Relaxed structures from a DFT study of a Si dangling bond (backed by three O) near the interface of SiO2 on Si(001) (model 2)

They can include metastable forms and reference structures, such as a clean host or a free molecule. Learned potentials proposed many of the starting structures, and made any amorphous part.

A periodic cell (H5O84Si167, net moment 1 μB), relaxed in HSE06:
256
Lattice="12.1738 0 0 0 12.1738 0 0.0833 -0.0539 29.9199" pbc="T T T"
H 12.099 8.159 0.072
Si 9.047 6.94 0.232
Si 7.03 10.742 0.554
Si 4.106 5.251 0.686
O 7.835 7.921 0.694
Si 0.932 0.402 0.84
O 8.599 5.568 0.956
Si 10.052 3.005 1.11
O 3.89 6.799 1.091
Si 11.144 7.746 1.113
H 3.526 1.224 1.171
Si 4.914 1.751 1.248
Si 0.011 4.095 1.239
O 2.045 11.426 1.173
Si 10.912 11.635 1.286
O 2.986 9.097 1.909
Si 7.311 8.842 1.963
Si 6.153 0.045 2.23
Si 1.128 2.335 2.308
Si 8.734 4.586 2.257
Si 4.741 3.756 2.383
Si 3.543 7.651 2.437
Si 9.922 1.146 2.499
Si 12.045 6.065 2.484
Si 10.992 9.646 2.487
Si 2.514 10.56 2.475
Si 5.588 8.005 3.528
Si 6.738 4.268 3.552
Si 9.029 9.187 3.637
Si 4.357 11.492 3.629
Si 7.931 0.657 3.651
Si 2.957 3.002 3.686
Si 1.792 6.673 3.715
Si 10.271 5.455 3.841
Si 0.635 10.216 3.843
Si 11.648 1.812 3.886
Si 6.131 6.125 4.907
Si 3.679 1.162 4.981
Si 7.308 2.474 5.003
Si 4.94 9.715 5.034
Si 8.492 10.992 5.031
Si 2.391 4.834 5.057
Si 9.636 7.349 5.057
Si 0.048 12.103 5.136
Si 10.973 3.652 5.17
Si 1.222 8.424 5.181
Si 4.29 5.476 6.312
Si 1.896 0.561 6.42
Si 5.486 1.827 6.356
Si 9.112 3.03 6.434
Si 7.855 6.7 6.414
Si 11.5 7.884 6.44
Si 3.103 9.091 6.412
Si 6.706 10.359 6.416
Si 10.337 11.536 6.41
Si 0.619 4.268 6.492
Si 6.096 0.011 7.744
Si 4.883 3.657 7.718
Si 3.681 7.267 7.749
Si 9.74 1.19 7.766
Si 1.253 2.395 7.772
Si 8.501 4.87 7.769
Si 12.143 6.086 7.822
Si 7.279 8.528 7.774
Si 10.938 9.725 7.785
Si 2.483 10.918 7.777
Si 7.922 0.581 9.111
Si 11.587 1.774 9.116
Si 3.069 3.035 9.115
Si 6.688 4.246 9.125
Si 1.834 6.712 9.121
Si 5.464 7.914 9.133
Si 9.109 9.116 9.126
Si 0.622 10.33 9.114
Si 4.292 11.57 9.12
Si 10.32 5.458 9.156
Si 3.67 1.202 10.489
Si 7.29 2.386 10.462
Si 10.946 3.595 10.459
Si 2.444 4.872 10.452
Si 6.101 6.096 10.473
Si 9.727 7.314 10.488
Si 1.227 8.533 10.503
Si 4.87 9.755 10.486
Si 8.528 10.943 10.488
Si 12.197 12.131 10.506
Si 9.12 2.954 11.805
Si 0.603 4.247 11.779
Si 4.275 5.48 11.809
Si 7.912 6.727 11.847
Si 11.546 7.937 11.847
Si 6.696 10.368 11.834
Si 1.861 0.563 11.867
Si 5.487 1.788 11.861
Si 3.045 9.185 11.859
Si 10.366 11.5 11.863
Si 1.25 2.439 13.126
Si 8.502 4.818 13.078
Si 12.124 6.066 13.117
Si 3.691 7.335 13.128
Si 9.713 1.131 13.2
Si 4.906 3.656 13.163
Si 7.352 8.601 13.206
Si 10.983 9.72 13.314
Si 2.432 10.943 13.339
Si 6.034 12.123 13.256
Si 11.6 1.791 14.434
Si 10.273 5.418 14.447
Si 1.802 6.738 14.359
Si 3.083 3.036 14.48
Si 6.745 4.26 14.514
Si 5.519 7.96 14.495
Si 7.874 0.511 14.586
Si 9.135 9.166 14.687
Si 4.267 11.498 14.739
Si 0.603 10.346 14.755
Si 2.545 4.982 15.665
Si 7.401 2.434 15.838
Si 10.972 3.594 15.761
Si 6.36 6.202 15.788
Si 9.403 7.109 15.84
Si 3.664 1.284 15.942
Si 12.154 0.146 16
Si 1.161 8.344 15.953
Si 4.861 9.566 16.102
Si 8.489 10.981 16.144
O 7.872 6.653 16.405
Si 0.612 4.487 16.923
Si 4.229 6.034 16.992
Si 11.483 7.287 17.098
Si 10.106 0.27 17.227
Si 5.561 1.986 17.178
Si 9.353 2.596 17.167
Si 1.792 0.927 17.326
Si 3.212 8.214 17.267
Si 6.745 9.964 17.531
O 12.115 5.853 17.563
O 5.315 3.342 18.04
O 6.001 0.853 18.245
H 2.161 11.981 18.226
Si 1.463 3.019 18.491
O 11.325 8.08 18.497
O 9.132 3.363 18.626
Si 4.275 4.41 18.665
O 2.997 8.495 18.875
O 2.898 3.619 18.998
Si 6.017 11.614 19.011
O 9.927 10.166 19.165
Si 7.284 8.404 19.342
O 8.835 7.861 19.413
Si 10.5 11.659 19.389
O 6.261 7.135 19.49
Si 10.25 8.642 19.535
O 4.537 11.371 19.628
O 0.495 2.959 19.787
O 12.067 11.696 19.847
O 4.884 4.943 20.063
Si 8.914 3.212 20.227
O 7.077 11.697 20.241
O 7.897 1.985 20.488
Si 2.941 8.311 20.484
O 9.654 0.082 20.639
Si 5.389 6.362 20.635
H 7.064 9.222 20.554
O 2.332 0.018 20.799
O 10.328 2.891 20.928
O 1.449 7.889 20.936
Si 8.123 0.473 21.024
O 8.26 4.497 20.97
O 4.079 7.259 20.982
O 10.986 8.643 20.96
Si 3.654 11.26 20.97
Si 11.909 2.766 21.187
O 3.237 9.724 21.187
Si 0.755 12.111 21.167
Si 12.206 7.901 21.718
O 0.185 1.325 21.753
O 11.719 6.37 21.822
O 6.32 5.988 21.914
O 4.542 11.694 22.237
O 0.118 3.853 22.299
Si 7.35 4.784 22.294
O 0.634 10.991 22.295
O 6.591 3.415 22.736
Si 12.006 5.282 22.965
O 0.127 8.636 23.166
O 8.252 5.213 23.575
Si 12.225 10.207 23.56
O 4.983 1.561 23.732
O 1.144 5.775 23.741
Si 4.607 -0.001 23.771
O 10.713 10.734 23.806
O 10.808 5.296 24.029
Si 6.116 2.64 24.078
O 3.16 11.92 24.444
Si 9.417 4.791 24.624
O 5.721 11.387 24.619
O 7.333 1.865 24.825
O 9.547 3.181 24.758
O 8.209 10.625 24.79
O 0.978 10.494 24.86
O 3.229 5.222 25.033
O 5.603 6.349 24.964
O 6.322 8.872 24.973
Si 9.726 11.092 25.035
O 5.471 3.739 25.058
O 9.656 0.534 25.224
Si 1.647 5.401 25.212
Si 8.831 1.912 25.449
Si 6.727 10.385 25.359
Si 4.74 5.09 25.498
Si 2.386 10.983 25.499
O 0.974 3.979 25.642
Si 6.035 7.593 25.896
O 3.303 9.714 25.903
O 9.179 5.469 26.078
O 1.271 6.62 26.214
O 10.309 10.191 26.241
O 2.904 2.444 26.578
Si 1.376 2.91 26.797
O 7.355 7.236 26.752
O 0.443 1.563 26.857
O 4.834 7.897 26.931
O 2.131 11.76 26.888
O 8.762 2.204 27.034
O 6.659 10.545 26.988
O 4.738 5.138 27.113
H 3.617 2.635 27.191
Si 8.262 6.018 27.293
Si 3.721 8.994 27.297
O 12.013 8.506 27.511
Si 1.083 7.432 27.602
Si 11.124 9.878 27.587
Si 0.896 0.23 27.693
O 7.299 4.799 27.776
O 2.416 8.296 27.941
O 12.002 11.209 27.872
O 5.42 2.904 28.104
O 1.159 3.695 28.175
Si 5.764 4.494 28.161
O 5.484 0.28 28.294
O 4.422 10.034 28.334
Si 5.828 10.859 28.371
O 9.29 0.153 28.532
O 9.129 6.581 28.544
Si 8.866 1.713 28.553
O 0.909 6.282 28.746
O 10.003 9.789 28.777
Si 5.85 1.66 29.062
O 1.271 0.726 29.19
O 7.443 1.8 29.304
Si 1.301 4.797 29.323
O 9.851 2.652 29.422
O 5.473 5.118 29.612
Si 9.396 11.09 29.608
O 2.861 4.744 29.801

A periodic cell (H5O84Si167, charge -1), relaxed in HSE06:
256
Lattice="12.1738 0 0 0 12.1738 0 0.0833 -0.0539 29.9199" pbc="T T T"
H 12.1 8.162 0.073
Si 9.043 6.935 0.22
Si 7.027 10.737 0.55
Si 4.106 5.249 0.68
O 7.834 7.916 0.692
Si 0.931 0.4 0.837
O 8.599 5.563 0.951
Si 10.05 3.001 1.111
O 3.896 6.797 1.091
Si 11.14 7.743 1.107
H 3.533 1.222 1.167
Si 4.922 1.749 1.239
Si 0.009 4.093 1.239
O 2.044 11.424 1.174
Si 10.909 11.632 1.281
O 2.987 9.096 1.909
Si 7.312 8.84 1.959
Si 6.155 0.042 2.227
Si 1.128 2.333 2.307
Si 8.734 4.585 2.255
Si 4.742 3.753 2.377
Si 3.545 7.65 2.436
Si 9.923 1.141 2.499
Si 12.043 6.064 2.481
Si 10.99 9.643 2.483
Si 2.515 10.559 2.475
Si 5.589 8.005 3.527
Si 6.736 4.269 3.55
Si 9.028 9.185 3.635
Si 4.358 11.493 3.627
Si 7.931 0.656 3.65
Si 2.957 3.002 3.682
Si 1.791 6.673 3.712
Si 10.27 5.456 3.84
Si 0.634 10.214 3.841
Si 11.648 1.81 3.885
Si 6.13 6.125 4.907
Si 3.679 1.162 4.979
Si 7.308 2.474 5
Si 4.94 9.716 5.032
Si 8.492 10.991 5.029
Si 2.391 4.834 5.053
Si 9.635 7.349 5.057
Si 0.048 12.102 5.135
Si 10.972 3.651 5.168
Si 1.222 8.424 5.179
Si 4.289 5.477 6.311
Si 1.895 0.561 6.419
Si 5.486 1.828 6.355
Si 9.111 3.031 6.433
Si 7.854 6.702 6.414
Si 11.499 7.884 6.439
Si 3.103 9.091 6.411
Si 6.706 10.36 6.415
Si 10.336 11.536 6.409
Si 0.618 4.269 6.49
Si 6.096 0.012 7.743
Si 4.882 3.658 7.718
Si 3.68 7.268 7.748
Si 9.74 1.19 7.764
Si 1.252 2.396 7.771
Si 8.501 4.871 7.768
Si 12.143 6.087 7.82
Si 7.279 8.529 7.774
Si 10.938 9.726 7.785
Si 2.483 10.919 7.776
Si 7.922 0.583 9.111
Si 11.587 1.775 9.116
Si 3.069 3.036 9.115
Si 6.688 4.248 9.126
Si 1.833 6.714 9.121
Si 5.464 7.916 9.133
Si 9.108 9.119 9.126
Si 0.622 10.332 9.113
Si 4.292 11.572 9.121
Si 10.319 5.46 9.155
Si 3.67 1.203 10.491
Si 7.29 2.388 10.463
Si 10.945 3.596 10.458
Si 2.443 4.873 10.452
Si 6.101 6.099 10.473
Si 9.727 7.316 10.488
Si 1.226 8.535 10.503
Si 4.87 9.757 10.488
Si 8.528 10.946 10.488
Si 12.197 12.132 10.507
Si 9.12 2.955 11.806
Si 0.602 4.248 11.778
Si 4.275 5.483 11.808
Si 7.911 6.731 11.848
Si 11.545 7.941 11.848
Si 6.696 10.371 11.836
Si 1.86 0.565 11.868
Si 5.487 1.789 11.863
Si 3.044 9.189 11.861
Si 10.366 11.503 11.865
Si 1.245 2.439 13.127
Si 8.502 4.82 13.077
Si 12.122 6.068 13.114
Si 3.691 7.338 13.129
Si 9.713 1.133 13.204
Si 4.906 3.658 13.162
Si 7.354 8.606 13.209
Si 10.981 9.724 13.317
Si 2.432 10.946 13.343
Si 6.038 12.127 13.261
Si 11.6 1.789 14.44
Si 10.275 5.417 14.445
Si 1.8 6.741 14.357
Si 3.081 3.038 14.476
Si 6.746 4.257 14.512
Si 5.519 7.97 14.496
Si 7.879 0.509 14.592
Si 9.132 9.178 14.695
Si 4.268 11.5 14.742
Si 0.599 10.355 14.759
Si 2.542 4.984 15.661
Si 7.408 2.435 15.837
Si 10.964 3.591 15.763
Si 6.359 6.204 15.78
Si 9.404 7.113 15.835
Si 3.664 1.289 15.939
Si 1.158 8.349 15.949
Si 12.137 0.147 16.016
Si 4.876 9.575 16.11
Si 8.49 10.988 16.163
O 7.874 6.648 16.389
Si 0.607 4.486 16.921
Si 4.229 6.04 16.981
Si 11.479 7.292 17.101
Si 5.566 1.986 17.174
Si 9.351 2.593 17.182
Si 10.101 0.271 17.268
Si 1.791 0.925 17.322
Si 3.216 8.22 17.254
O 12.118 5.858 17.554
Si 6.744 9.99 17.553
O 5.321 3.362 18.004
O 5.982 0.855 18.229
H 2.172 11.978 18.215
Si 1.466 3.017 18.488
O 11.317 8.087 18.492
O 9.147 3.377 18.617
Si 4.281 4.414 18.651
O 2.994 8.486 18.86
O 2.907 3.618 18.975
Si 6.08 11.649 19.064
O 9.934 10.185 19.161
O 8.837 7.878 19.418
Si 7.283 8.419 19.35
O 6.268 7.134 19.471
Si 10.249 8.668 19.535
Si 10.454 11.693 19.468
O 4.572 11.394 19.641
O 0.515 2.965 19.789
O 12.063 11.706 19.839
O 4.884 4.948 20.048
Si 8.893 3.15 20.224
O 7.172 11.696 20.212
O 7.917 1.931 20.453
Si 2.949 8.312 20.472
Si 5.401 6.365 20.621
H 7.045 9.218 20.569
O 9.663 0.107 20.708
O 2.336 0.016 20.781
O 10.342 2.924 20.912
O 1.46 7.88 20.928
O 8.256 4.473 20.953
O 4.09 7.263 20.969
O 11.001 8.651 20.953
Si 3.665 11.267 20.96
Si 11.906 2.767 21.182
O 3.24 9.728 21.162
Si 0.756 12.117 21.152
Si 8.086 0.461 21.324
Si 12.215 7.904 21.708
O 0.21 1.336 21.752
O 11.722 6.375 21.817
O 6.328 5.984 21.899
O 0.132 3.854 22.296
Si 7.354 4.767 22.268
O 0.649 11.002 22.294
O 4.522 11.672 22.255
O 6.574 3.422 22.738
Si 12.003 5.28 22.953
O 0.145 8.639 23.157
Si 12.232 10.212 23.547
O 8.249 5.206 23.559
O 4.969 1.56 23.746
O 1.135 5.778 23.743
Si 4.615 -0.005 23.774
O 10.72 10.723 23.802
O 10.807 5.295 24.023
Si 6.116 2.629 24.067
O 3.167 11.921 24.461
Si 9.412 4.781 24.602
O 9.55 3.174 24.744
O 5.711 11.388 24.653
O 8.214 10.59 24.817
O 7.31 1.89 24.881
O 0.979 10.491 24.858
O 5.454 3.732 25.048
O 3.217 5.221 25.039
O 5.59 6.348 24.961
O 6.304 8.869 24.977
Si 9.723 11.09 25.015
O 9.649 0.525 25.235
Si 1.636 5.4 25.21
Si 8.829 1.908 25.434
Si 6.725 10.379 25.361
Si 4.733 5.082 25.486
Si 2.386 10.979 25.496
O 0.967 3.978 25.649
Si 6.024 7.589 25.895
O 3.295 9.704 25.909
O 9.172 5.459 26.064
O 1.261 6.616 26.218
O 10.323 10.2 26.233
O 2.892 2.419 26.59
Si 1.37 2.904 26.797
O 7.346 7.226 26.75
O 0.436 1.558 26.861
O 4.83 7.89 26.941
O 2.125 11.747 26.893
O 8.798 2.212 27.027
O 6.657 10.527 26.998
O 4.733 5.133 27.105
H 3.624 2.658 27.164
Si 8.258 6.008 27.277
Si 3.716 8.987 27.3
O 12.01 8.506 27.518
Si 1.077 7.431 27.602
Si 11.121 9.88 27.579
Si 0.894 0.224 27.693
O 7.298 4.791 27.774
O 2.413 8.287 27.95
O 12 11.206 27.894
O 5.41 2.901 28.099
Si 5.761 4.49 28.15
O 1.157 3.689 28.179
O 5.48 0.272 28.299
O 4.414 10.028 28.342
Si 5.821 10.849 28.367
O 9.289 0.153 28.535
Si 8.873 1.716 28.539
O 9.124 6.572 28.535
O 0.899 6.279 28.748
O 9.998 9.786 28.771
Si 5.853 1.657 29.05
O 1.272 0.727 29.191
O 7.445 1.803 29.286
Si 1.296 4.795 29.32
O 9.852 2.648 29.427
O 5.468 5.113 29.604
Si 9.393 11.086 29.601
O 2.854 4.747 29.806
